Relaxed structures: V3CoGaSe8

One point defect at a time was put into V3CoGaSe8: V vacancy; Se vacancy (next to 1 Ga and 3 V); Ga-on-Se antisite (next to 1 Co, 1 Ga and 2 V). The perfect cell has 26 atoms. Its lattice was held, and the atoms relaxed.

V3CoGaSe8 (R3m), spin-polarized, relaxed in PBEsol:
{"group": "R3m", "cell": {"a": 7.019, "c": 17.23}, "sites": [["Co", "3a", 0, 0, 0.001], ["Ga", "3a", 0, 0, 0.6082], ["Se", "3a", 0, 0, 0.2421], ["Se", "3a", 0, 0, 0.7459], ["Se", "9b", 0.1754, 0.3508, 0.0628], ["Se", "9b", 0.1872, 0.3744, 0.5637], ["V", "9b", 0.198, 0.3959, 0.8079]]}

V3CoGaSe8 (R3m), spin-polarized, relaxed in r2SCAN (doubtful):
{"group": "R3m", "cell": {"a": 7.234, "c": 17.759}, "sites": [["Co", "3a", 0, 0, 0.9902], ["Ga", "3a", 0, 0, 0.6102], ["Se", "3a", 0, 0, 0.2375], ["Se", "3a", 0, 0, 0.746], ["Se", "9b", 0.0077, 0.5038, 0.7292], ["Se", "9b", 0.182, 0.364, 0.5646], ["V", "9b", 0.1899, 0.3797, 0.8117]]}

A neutral V vacancy in V3CoGaSe8 (R3m), 26-atom cell, spin-polarized, relaxed in PBEsol:
25
Lattice="-7.0192 0 0 -3.5096 -6.0788 0 3.5096 -2.0263 11.4868" pbc="T T T"
Se -3.523 -4.057 1.104
Se -5.124 -1.094 1.106
Se -1.757 -0.999 1.104
Se -6.941 -4.098 1.394
V -2.047 -5.226 2.39
V -0.007 -1.693 2.39
Se -1.616 -3.119 3.947
Se -3.582 -6.037 3.964
Se -7.048 -5.775 4.033
Se -5.541 -3.166 4.033
Ga -3.647 -1.947 4.766
Co -0.041 -4.029 5.761
Se -5.192 -5.108 6.804
Se -1.85 -5.126 6.814
Se 0.005 -1.914 6.814
Se -3.499 -2.032 7.132
V 0.003 -5.706 8.186
V -1.414 -3.236 8.174
V 1.433 -3.228 8.186
Se -5.448 -7.23 9.701
Se -3.482 -3.824 9.701
Se -1.518 -7.229 9.752
Se 0.017 -4.063 9.932
Ga -3.514 -6.076 10.547
Co -3.433 -2.07 11.471

A neutral V vacancy in V3CoGaSe8 (R3m), 26-atom cell, spin-polarized, relaxed in r2SCAN (doubtful):
25
Lattice="-7.2344 0 0 -3.6172 -6.2652 0 3.6172 -2.0884 11.8395" pbc="T T T"
Se -3.601 -4.267 1.11
Se -5.374 -1.074 1.149
Se -1.722 -1.014 1.11
Se -7.198 -4.198 1.441
V -2.116 -5.36 2.471
V -0.034 -1.752 2.471
Se -3.67 -6.234 4.025
Se -1.775 -3.152 4.027
Se -7.352 -5.976 4.17
Se -5.735 -3.175 4.17
Ga -3.809 -1.978 4.936
Co -0.111 -4.113 5.769
Se -5.518 -5.168 6.985
Se -1.775 -5.255 7.055
Se 0.047 -2.101 7.055
Se -3.57 -2.116 7.345
V -1.479 -3.323 8.408
V -7.169 -6.025 8.549
V -5.602 -3.309 8.549
Se -5.54 -7.467 10.039
Se -3.538 -3.999 10.039
Se -1.588 -7.437 10.112
Se 0.03 -4.194 10.14
Ga -3.605 -6.272 10.931
Co -3.541 -2.132 11.734

A neutral Se vacancy (next to 1 Ga and 3 V) in V3CoGaSe8 (R3m), 26-atom cell, spin-polarized, relaxed in PBEsol:
{"group": "R3m", "cell": {"a": 7.019, "c": 34.46}, "sites": [["Co", "3a", 0, 0, 0.0042], ["Co", "3a", 0, 0, 0.4971], ["Ga", "3a", 0, 0, 0.2002], ["Ga", "3a", 0, 0, 0.6725], ["Se", "3a", 0, 0, 0.129], ["Se", "3a", 0, 0, 0.3807], ["Se", "3a", 0, 0, 0.8789], ["Se", "9b", 0.1727, 0.3453, 0.971], ["Se", "9b", 0.1765, 0.3529, 0.4679], ["Se", "9b", 0.1829, 0.3659, 0.7166], ["Se", "9b", 0.1882, 0.3765, 0.2219], ["V", "9b", 0.1929, 0.3858, 0.096], ["V", "9b", 0.2025, 0.4049, 0.5966]]}

A neutral Se vacancy (next to 1 Ga and 3 V) in V3CoGaSe8 (R3m), 26-atom cell, spin-polarized, relaxed in r2SCAN (doubtful):
{"group": "R3m", "cell": {"a": 7.234, "c": 35.519}, "sites": [["Co", "3a", 0, 0, 0.0071], ["Co", "3a", 0, 0, 0.5059], ["Ga", "3a", 0, 0, 0.1972], ["Ga", "3a", 0, 0, 0.6795], ["Se", "3a", 0, 0, 0.1282], ["Se", "3a", 0, 0, 0.381], ["Se", "3a", 0, 0, 0.8818], ["Se", "9b", 0.0098, 0.5049, 0.6367], ["Se", "9b", 0.0108, 0.5054, 0.1355], ["Se", "9b", 0.1803, 0.3607, 0.7168], ["Se", "9b", 0.1842, 0.3684, 0.2204], ["V", "9b", 0.1885, 0.377, 0.0935], ["V", "9b", 0.1911, 0.3822, 0.5943]]}

A neutral Ga-on-Se antisite (next to 1 Co, 1 Ga and 2 V) in V3CoGaSe8 (R3m), 26-atom cell, spin-polarized, relaxed in PBEsol:
26
Lattice="-7.0192 0 0 -3.5096 -6.0788 0 3.5096 -2.0263 11.4868" pbc="T T T"
Co -6.953 -0.038 0.215
Se -3.494 -3.943 1.08
Se -1.842 -1.081 1.08
Se -5.1 -1.108 1.152
Se -7.021 -4.052 1.324
V -9.048 -5.247 2.424
V -4.966 -5.238 2.405
V -6.999 -1.699 2.424
Se -1.555 -3.155 3.945
Se -7.017 -5.819 3.965
Se -5.488 -3.172 3.965
Se -3.506 -6.081 4.116
Ga -3.519 -2.021 4.717
Co -0.004 -4.05 5.74
Se -5.168 -5.121 6.76
Se -1.866 -5.106 6.829
Se -0.021 -1.91 6.829
Se -3.557 -1.999 7.098
V -6.99 -5.679 8.117
V -5.596 -3.265 8.117
V -1.474 -3.201 8.18
Se -5.589 -7.188 9.734
Se -3.589 -3.723 9.734
Ga -1.384 -7.306 9.924
Se -0.035 -4.032 9.891
Ga -3.506 -6.081 10.389

A neutral Ga-on-Se antisite (next to 1 Co, 1 Ga and 2 V) in V3CoGaSe8 (R3m), 26-atom cell, spin-polarized, relaxed in r2SCAN (doubtful):
26
Lattice="-7.2344 0 0 -3.6172 -6.2652 0 3.6172 -2.0884 11.8395" pbc="T T T"
Se -3.706 -4.252 1.008
Se -1.788 -0.929 1.008
Se -5.334 -1.097 1.227
Se -7.343 -4.114 1.389
V -2.124 -5.336 2.5
V -0.058 -1.758 2.5
V -5.279 -5.306 2.648
Se -7.325 -6.028 4.106
Se -5.676 -3.173 4.106
Se -1.703 -3.194 4.066
Se -3.656 -6.243 4.177
Ga -3.675 -2.055 4.787
Co -0.025 -4.162 5.967
Se -5.346 -5.267 6.956
Se -1.83 -5.309 7.117
Se 0.066 -2.026 7.117
Se -3.599 -2.099 7.277
V -7.103 -5.99 8.348
V -5.598 -3.384 8.348
V -1.483 -3.321 8.379
Se -5.626 -7.461 9.981
Se 0.068 -4.216 10.04
Se -3.586 -3.927 9.981
Ga -1.579 -7.442 10.737
Ga -3.703 -6.215 10.797
Co -3.417 -2.204 11.728
